Relaxed structures: amorphous Sn57Ge25Zn10Al8 oxide

A learned potential made each cell by melting and quenching, and DFT then relaxed it at 0 K.

A cell of the glass, with its volume free (Al2Ge9O65Sn20Zn4), relaxed in r2SCAN+rVV10:
100
Lattice="10.7179 0 0 0 10.7179 0 0 0 10.7179" pbc="T T T"
O 0.654 1.328 0.322
Zn 8.441 6.516 0.291
O 2.425 6.559 0.26
O 6.946 4.052 0.409
O 5.527 10.217 0.429
Ge 1.95 2.513 0.549
Ge 9.46 1.493 0.559
Sn 5.043 3.379 0.566
Sn 0.743 9.949 0.657
O 7.689 1.395 0.767
O 2.68 0.232 1.287
O 4.486 5.256 1.292
O 9.384 5.328 1.468
Ge 5.484 6.761 1.704
O 7.238 7.012 1.863
O 4.253 8.021 1.896
Sn 6.385 0.464 2.043
O 5.182 2.067 1.981
Zn 8.182 3.738 1.951
O 10.231 9.753 2.133
O 9.654 2.364 2.175
O 1.931 3.185 2.151
Sn 2.56 7.132 2.343
O 0.541 7.16 2.366
Ge 10.045 6.031 2.914
O 7.495 9.552 2.942
O 2.052 8.981 3.124
Sn 2.934 0.056 3.291
Sn 0.475 2.628 3.458
O 1.136 0.779 3.558
O 7.398 4.222 3.601
O 5.514 6.637 3.598
O 4.897 10.512 3.563
O 7.301 1.221 3.737
Sn 0.103 8.956 3.828
O 10.381 4.656 3.92
O 9.286 7.361 3.902
Sn 7.257 7.692 3.862
O 2.492 6.229 4.028
O 4.239 4.006 4.241
Ge 7.932 10.498 4.542
Sn 5.9 4.933 4.693
O 9.622 10.238 4.825
Zn 7.737 2.764 4.878
O 1.403 3.406 5.094
O 9.71 2.641 5.207
Sn 2.833 4.816 5.344
O 6.838 9.209 5.322
O 3.046 10.557 5.41
O 7.138 6.432 5.514
Sn 4.956 10.01 5.61
O 0.78 8.504 5.676
Ge 10.612 4.256 5.856
O 6.316 3.467 6.069
O 7.953 0.755 6.174
O 1.036 5.679 6.19
O 4.099 8.328 6.204
O 1.022 1.102 6.293
O 4.589 5.651 6.498
O 9.17 4.924 6.584
Sn 9.848 1.321 6.789
O 5.41 0.735 6.856
Sn 1.671 10.033 6.895
O 3.244 3.543 7.035
Al 0.489 7.2 7.001
Sn 7.955 6.277 7.369
Ge 4.629 7.216 7.402
O 9.443 7.656 7.506
Zn 2.073 2.192 7.577
O 0.233 3.28 7.573
Ge 6.925 0.959 7.741
Sn 5.092 3.803 7.665
O 10.355 10.342 7.778
O 6.307 7.535 7.946
O 1.587 8.321 7.93
O 8.415 2.043 8.105
O 6.742 4.886 8.232
O 2.464 0.483 8.483
O 7.412 10.188 8.63
O 0.806 6.213 8.697
O 3.538 6.842 8.739
O 6.064 2.295 8.827
O 4.594 9.505 8.798
Sn 9.313 9.197 8.999
Sn 0.041 4.449 9.227
O 8.926 5.342 9.324
Sn 7.757 3.546 9.364
O 4.495 4.401 9.586
Ge 1.689 7.568 9.599
Sn 6.18 8.801 9.714
O 8.018 8.101 10.05
Sn 3.665 10.677 10.129
O 1.625 3.836 10.155
Al 4.025 5.994 10.246
O 0.057 8.276 10.206
O 9.512 3.008 10.254
O 2.347 9.108 10.427
O 3.538 2.08 10.493
O 9.639 10.598 10.467
O 5.498 7.035 10.565

A cell of the glass, with its volume free (Al4Ge8O65Sn20Zn3), relaxed in r2SCAN+rVV10:
100
Lattice="10.9324 0 0 0 10.9324 0 0 0 10.9324" pbc="T T T"
O 6.581 1.481 0
Sn 3.302 4.717 0.187
O 0.096 10.473 0.239
O 7.988 10.299 0.313
O 9.148 5.418 0.427
Ge 4.919 1.988 0.534
O 2.726 9.177 0.453
O 3.747 0.675 0.75
Al 9.335 3.525 0.768
O 4.812 3.721 0.831
O 1.632 4.206 1.038
O 3.736 6.537 1.075
O 9.442 1.479 1.178
O 1.178 1.787 1.258
O 7.511 7.679 1.681
Sn 7.543 1.101 1.776
O 7.857 3.349 1.803
Zn 9.35 6.823 1.768
Ge 10.856 0.623 2.011
O 0.09 7.644 1.968
Sn 3.405 10.132 2.139
O 5.604 1.716 2.276
O 10.345 3.95 2.286
O 4.926 8.781 2.514
O 1.365 10.47 2.494
Sn 1.274 3.247 2.827
O 9.881 10.229 2.795
O 7.039 10.329 2.846
Ge 0.667 8.877 2.996
O 3.238 3.013 3.088
Sn 3.89 7.073 3.066
Al 6.671 8.499 3.056
O 2.492 8.513 3.266
Sn 8.723 4.035 3.481
O 0.151 1.669 3.574
Ge 4.462 1.934 3.608
O 8.97 6.046 3.567
O 3.702 0.33 3.827
O 8.035 1.623 3.778
O 2.689 5.67 3.765
O 5.766 6.938 3.99
Sn 8.508 10.584 4.273
O 7.993 8.617 4.387
O 6.98 4.267 4.512
O 0.025 8.683 4.661
O 0.97 3.698 4.765
Sn 9.465 7.314 5.041
O 5.199 2.198 5.138
Al 6.463 5.811 5.231
O 9.238 3.239 5.305
Al 10.81 2.163 5.401
Sn 7.135 2.43 5.503
Sn 1.68 5.452 5.453
Zn 2.958 0.402 5.635
O 9.824 0.41 5.625
O 7.16 0.24 5.794
O 10.75 5.984 5.907
O 7.862 6.529 6.143
O 1.221 1.184 6.199
O 1.973 9.665 6.206
O 4.617 9.89 6.313
O 2.823 6.934 6.373
O 5.435 5.231 6.48
Sn 0.069 10.045 6.533
O 9.639 8.489 6.771
Zn 9.705 4.519 6.915
Ge 6.222 10.237 6.926
O 2.552 4.424 6.996
O 3.502 1.732 7.192
O 10.856 3.036 7.173
Sn 3.243 8.728 7.332
O 7.256 3.033 7.363
Sn 4.001 5.76 7.587
Sn 1.75 2.623 7.741
O 6.992 9.019 7.836
Sn 8.275 7.526 7.92
O 5.93 0.566 8.195
O 4.644 7.642 8.21
O 9.192 5.715 8.379
O 0.127 10.123 8.546
Ge 4.24 0.995 8.575
O 8.76 0.858 8.724
O 3.44 10.396 8.827
Sn 7.253 2.042 9.057
O 2.177 8.276 9.075
O 1.544 1.33 9.48
O 4.614 2.299 9.643
O 2.168 3.692 9.576
O 3.83 5.805 9.581
O 7.099 6.662 9.6
O 8.941 8.47 9.653
Ge 8.28 5.336 9.86
Sn 1.689 10.195 9.93
Sn 9.486 10.445 9.912
O 7.798 3.68 10.059
O 10.395 3.206 10.329
Sn 3.835 7.802 10.271
O 5.379 8.934 10.626
Ge 1.074 2.735 10.657
Sn 7.235 8.472 10.831

A cell of the glass, with its volume free (Al2Ge9O65Sn20Zn4), relaxed in r2SCAN+rVV10:
100
Lattice="10.753 0 0 0 10.753 0 0 0 10.753" pbc="T T T"
O 8.731 3.633 0.129
O 9.89 6.216 0.146
O 7.339 8.781 0.093
Sn 10.704 4.386 0.196
Sn 7.568 1.839 0.325
O 5.114 6.912 0.413
O 0.648 2.452 0.481
Sn 5.958 5.03 0.726
O 3.923 4.464 0.811
Sn 8.754 7.686 0.868
O 3.262 1.594 1.117
O 6.097 2.973 1.098
O 4.703 9.5 1.272
O 7.511 6.111 1.489
Ge 10.302 1.458 1.607
O 2.962 7.034 1.814
O 10.646 10.518 1.926
Ge 3.925 0.18 2.017
O 8.561 1.819 2.056
Sn 4.349 3.126 2.321
Zn 4.724 7.712 2.273
O 0.724 4.884 2.508
O 2.569 9.985 2.506
O 5.595 4.773 2.803
O 8.773 8.217 2.814
O 0.533 7.969 2.855
O 6.958 10.56 2.917
O 4.846 1.262 3.014
Ge 0.948 9.7 3.027
O 0.067 2.244 3.125
Sn 1.87 6.367 3.268
Sn 7.147 5.905 3.467
O 6.151 7.663 3.538
O 9.194 5.707 3.595
O 2.897 3.18 3.71
Sn 7.776 1.349 3.866
Sn 10.283 3.975 3.974
Al 9.887 7.324 3.968
Sn 7.426 9.158 4.228
O 8.435 3.222 4.341
O 3.343 5.851 4.533
O 3.053 8.484 4.682
O 0.816 10.01 4.756
O 0.592 6.662 4.894
O 8.792 10.724 4.869
O 3.231 0.502 5.039
O 6.293 2.07 5.056
Ge 2.654 2.214 5.149
O 6.841 5.501 5.321
O 8.79 7.901 5.302
O 6.123 9.663 5.633
O 0.975 2.153 5.653
Ge 3.57 7.132 5.72
Ge 2.412 9.808 5.746
Zn 5.149 0.689 5.786
Sn 7.088 3.677 5.933
O 10.476 4.532 5.937
Zn 10.199 10.724 6.22
O 3.821 2.551 6.416
Ge 0.919 5.978 6.553
O 5.067 7.288 6.592
O 2.294 7.105 6.924
O 1.906 4.548 6.98
O 3.811 9.506 6.971
O 8.507 3.081 7.152
O 1.4 9.89 7.22
O 5.633 4.272 7.283
Sn 8.793 7.622 7.304
Al 5.602 9.175 7.291
Sn 0.244 3.015 7.355
O 5.835 0.32 7.663
O 8.035 5.76 7.664
O 10.601 6.805 7.732
O 9.381 9.496 7.652
O 10.303 1.17 7.834
Sn 3.62 3.878 7.908
O 6.941 8.064 7.948
Sn 5.986 6.165 8.009
O 1.909 2.754 8.595
Sn 2.769 9.456 8.722
O 4.093 5.653 8.847
Sn 8.24 4.044 8.887
O 10.275 4.125 8.899
Ge 5.41 1.291 9.045
O 4.895 8.831 9.134
O 7.017 2.32 9.217
Sn 10.125 10.443 9.264
O 3.728 0.345 9.407
O 4.369 2.702 9.381
Zn 0.437 7.147 9.648
O 6.739 5.195 9.674
O 2.259 7.897 9.816
O 1.297 10.626 9.863
Sn 2.327 1.624 10.114
O 1.537 5.352 10.248
O 9.971 8.659 10.256
O 6.11 0.387 10.507
Sn 3.238 6.281 10.649
Ge 5.755 9.328 10.582
O 9.316 0.832 10.702

A cell of the glass, with its volume free (Al4Ge9O67Sn20Zn3), relaxed in r2SCAN+rVV10:
103
Lattice="10.9319 0 0 0 10.9319 0 0 0 10.9319" pbc="T T T"
Sn 3.026 4.726 0.024
Sn 5.262 2.288 0.142
O 4.778 0.288 0.205
O 1.644 8.394 0.294
Ge 0.877 9.975 0.266
O 8.968 0.752 0.363
O 1.185 5.459 0.631
Sn 5.238 7.105 0.627
O 7.959 6.21 0.697
O 9.433 3.829 0.776
O 8.651 9.054 0.848
O 3.526 3.133 1.113
O 7.105 2.803 1.176
O 3.553 6.182 1.541
Ge 8.868 7.468 1.518
O 5.225 8.756 1.525
O 0.08 10.438 1.719
Zn 7.535 4.67 1.834
Sn 1.633 7.121 1.806
O 5.795 5.567 1.863
O 10.546 7.293 2.235
Sn 4.836 10.561 2.176
Sn 9.069 10.646 2.205
O 7.048 0.048 2.412
O 5.253 1.775 2.355
O 3.001 0.431 2.532
Al 7.009 1.845 2.826
O 8.874 1.638 2.941
O 2.575 8.554 2.884
Ge 4.402 5.578 3.097
O 8.138 7.422 3.091
Sn 3.387 2.267 3.154
O 2.212 5.842 3.376
O 1.518 3.03 3.529
O 7.649 3.771 3.574
O 4.418 3.987 3.838
O 10.465 4.769 3.794
O 9.799 9.749 4.012
Sn 9.627 3.025 4.103
Ge 1.257 4.632 4.136
O 4.871 6.826 4.152
Sn 9.787 7.722 4.183
O 4.885 10.202 4.187
O 6.494 1.774 4.64
Ge 2.301 8.685 4.565
O 0.796 7.614 4.854
O 10.548 1.464 5.055
Ge 6.072 0.015 5.173
O 3.255 1.836 5.209
O 7.661 10.334 5.25
O 1.664 10.07 5.335
Sn 6.724 3.704 5.377
O 9.083 6.649 5.622
O 1.497 5.122 5.838
Sn 9.442 10.84 5.828
O 8.778 3.552 5.914
Al 5.013 7.046 5.875
O 3.095 7.684 5.872
Sn 1.639 0.987 6.026
O 5.949 5.357 6.184
O 5.981 8.463 6.304
Al 1.511 6.845 6.382
O 5.515 0.348 6.815
Zn 4.177 1.982 7.002
O 0.875 2.668 6.952
O 9.446 9.222 7.021
Al 9.365 7.445 7.089
O 0.143 0.182 7.173
O 6.227 2.976 7.223
O 8.633 1.243 7.321
O 0.172 7.447 7.431
Sn 9.852 2.882 7.523
O 3.736 3.872 7.474
O 2.81 0.689 7.667
Sn 1.813 4.28 7.712
O 4.825 6.761 7.816
O 2.279 6.281 7.965
Sn 0.373 9.361 8.043
O 10.7 4.678 8.095
Sn 6.759 1.156 8.174
Sn 5.474 4.711 8.166
O 8.076 7.392 8.25
Sn 6.338 8.536 8.211
O 2.266 8.975 8.499
Ge 3.367 7.555 8.686
O 7.213 10.217 8.898
O 4.839 1.534 9.047
O 7.317 4.877 9.026
O 4.556 9.037 9.092
Sn 3.57 10.844 9.365
O 9.792 2.751 9.528
O 1.704 3.851 9.694
Ge 7.997 6.323 9.734
O 7.14 2.17 9.832
O 10.569 9.704 9.843
O 9.771 6.359 9.964
O 6.498 7.41 10.026
O 4.854 4.186 10.102
Zn 8.684 10.152 10.104
Sn 10.703 4.598 10.249
O 3.693 6.65 10.187
O 1.943 0.195 10.443
Ge 8.572 2.425 10.916

A cell of the glass, with its volume free (Al2Ge9O65Sn20Zn4), relaxed in r2SCAN+rVV10:
100
Lattice="10.8452 0 0 0 10.8452 0 0 0 10.8452" pbc="T T T"
O 4.106 5.514 0.214
O 9.089 3.049 0.292
O 7.322 5.409 0.273
O 2.414 10.645 0.43
O 5.311 0.46 0.496
O 0.193 8.968 0.513
Sn 9.245 9.84 0.511
Ge 4.047 9.966 0.598
O 3.399 8.27 0.929
Sn 10.663 6.977 1.034
O 6.119 2.894 1.083
O 3.546 2.796 1.34
Ge 4.168 6.753 1.441
O 8.853 7.953 1.474
Sn 10.718 2.965 1.552
Sn 7.74 3.957 1.574
O 8.574 0.442 1.651
O 10.117 5.167 1.762
Zn 1.582 9.309 1.914
O 0.546 1.066 2.009
O 5.619 7.39 2.178
Sn 4.926 1.567 2.331
O 4.338 10.283 2.407
O 1.088 7.465 2.5
O 3.193 5.831 2.622
O 9.087 3.062 2.87
O 1.016 3.741 2.997
Sn 7.711 7.307 3.015
O 7.065 9.342 2.975
Sn 2.984 3.788 3.108
O 7.639 5.265 3.086
Sn 8.091 0.133 3.509
O 4.986 3.515 3.516
Ge 1.38 0.955 3.599
O 2.986 1.767 3.575
O 6.34 1.152 3.714
Sn 5.228 8.932 3.696
O 1.858 10.11 3.686
Sn 9.763 4.88 3.872
Sn 2.045 6.75 4.119
O 9.393 6.9 4.063
O 9.499 9.799 4.33
O 3.6 8.007 4.399
O 6.475 7.547 4.636
O 0.19 1.387 4.795
O 0.595 5.627 4.944
O 3.06 4.755 4.959
O 4.701 10.238 5.151
O 9.908 3.663 5.432
O 1.244 8.092 5.432
Sn 5 3.988 5.491
Sn 2.671 9.507 5.585
O 7.735 0.227 5.659
Zn 10.353 7.253 5.735
Sn 5.819 0.953 5.879
O 6.767 2.873 5.987
Ge 9.075 9.93 6.038
O 4.29 2.261 6.133
O 8.126 5.546 6.137
O 2.259 0.441 6.318
Zn 1.582 4.623 6.309
Sn 6.686 6.86 6.491
O 5.194 5.574 6.557
Sn 8.461 3.666 6.702
O 8.48 8.385 6.701
Sn 0.502 1.28 6.791
O 10.358 10.355 7.105
O 1.583 2.979 7.199
O 5.863 8.475 7.277
O 2.995 8.979 7.494
O 9.535 2.034 7.565
O 5.334 0.264 7.691
Zn 3.334 1.424 7.674
O 10.372 6.941 7.667
O 1.932 5.909 7.912
Ge 4.454 8.562 8.267
O 7.312 6.577 8.554
O 8.149 3.841 8.702
Sn 8.887 7.828 8.676
O 1.482 1.254 8.846
O 0.007 4.231 8.945
Ge 0.351 5.936 8.915
Al 1.401 3.13 9.052
O 5.57 4.308 9.114
O 4.271 7.044 9.128
Ge 5.602 0.575 9.444
O 4.302 1.813 9.417
O 2.908 4.066 9.444
Ge 7.079 5.068 9.445
Ge 3.003 5.882 9.427
O 7.265 1.061 9.53
Sn 8.963 1.989 9.481
O 8.272 9.314 9.723
O 4.786 9.673 9.715
O 9.833 6.61 10.044
O 10.191 0.542 10.296
O 1.476 6.37 10.348
Al 1.142 0.833 10.576
Sn 4.538 3.464 10.57
O 1.052 2.629 10.814

A cell of the glass, with its volume free (Al2Ge9O64Sn20Zn3), relaxed in r2SCAN+rVV10:
98
Lattice="10.648 0 0 0 10.648 0 0 0 10.648" pbc="T T T"
Sn 8.659 1.643 0.028
Sn 1.846 1.976 0.306
O 8.743 7.523 0.434
O 3.781 1.773 0.491
O 5.539 9.347 0.523
O 1.661 10.376 0.786
O 1.056 5.644 0.903
Ge 8.264 4.515 0.985
O 3.733 4.996 1.032
O 6.665 5.187 1.063
Sn 5.086 0.489 1.198
Ge 10.132 6.517 1.192
Sn 9.189 9.317 1.21
O 9.789 0.632 1.561
O 8.31 2.828 1.75
O 0.127 8.162 1.835
O 2.972 7.407 1.936
O 1.445 2.432 2.219
O 9.23 5.401 2.237
Sn 2.222 9.271 2.485
O 7.699 9.47 2.519
Ge 3.62 5.899 2.589
O 6.055 1.265 2.74
O 3.956 10.315 2.746
Ge 7.274 2.437 3.217
Sn 10.538 1.358 3.303
Al 2.148 3.326 3.58
O 6.851 4.082 3.566
O 2.277 5.141 3.56
O 1.374 0.056 3.657
O 4.844 5.817 3.781
O 8.608 1.689 4.108
O 3.739 2.799 4.131
Ge 8.206 9.287 4.146
O 1.749 8.242 4.227
Zn 4.669 0.785 4.321
O 9.799 10.019 4.255
O 0.691 2.853 4.492
O 8.329 7.591 4.484
Sn 5.238 4.039 4.706
O 10.604 5.536 4.981
O 6.148 2.133 5.098
Sn 1.804 6.458 5.249
O 7.296 10.131 5.377
Sn 0.676 9.513 5.455
Sn 9.051 6.499 5.884
O 4.63 10.115 5.933
O 3.391 7.246 6.121
O 1.711 0.407 6.195
Sn 7.709 1.524 6.193
Sn 0.105 3.853 6.176
O 8.529 4.568 6.167
O 6.204 7.152 6.31
O 0.301 7.679 6.269
O 9.636 2.082 6.374
O 4.762 4.699 6.525
O 1.95 4.869 6.471
Sn 6.263 9.133 6.876
Ge 4.675 6.536 7.077
O 10.012 10.095 7.089
O 1.481 2.706 7.254
Sn 3.328 10.63 7.341
O 4.043 1.921 7.471
O 6.738 0.393 7.632
Sn 0.307 1.179 7.621
O 7.069 2.849 7.651
Sn 3.178 3.816 7.845
O 9.163 6.477 7.883
O 2.025 9.218 8.005
O 7.825 8.769 8.144
O 10.189 4.021 8.22
Sn 8.19 4.445 8.204
Zn 0.261 7.51 8.224
O 4.934 8.191 8.171
O 3.81 5.729 8.567
Al 9.034 9.942 8.699
Sn 5.663 1.739 8.777
O 6.776 5.746 8.842
O 9.366 1.095 8.856
O 1.18 6.095 9.119
O 4.399 10.497 9.087
O 1.608 0.813 9.198
O 4.823 3.511 9.259
Zn 7.941 7.259 9.33
O 10.522 9.039 9.548
O 2.114 3.745 9.711
Ge 1.545 9.692 9.711
Ge 0.396 4.466 9.796
Ge 4.604 8.727 9.85
O 7.988 3.49 10.04
Sn 5.413 5.137 10.219
O 2.787 8.461 10.242
O 9.519 5.335 10.394
O 8.302 10.23 10.371
Sn 2.659 6.414 10.494
O 4.713 7.008 10.526
O 6.478 1.429 10.581
O 10.613 2.812 10.638
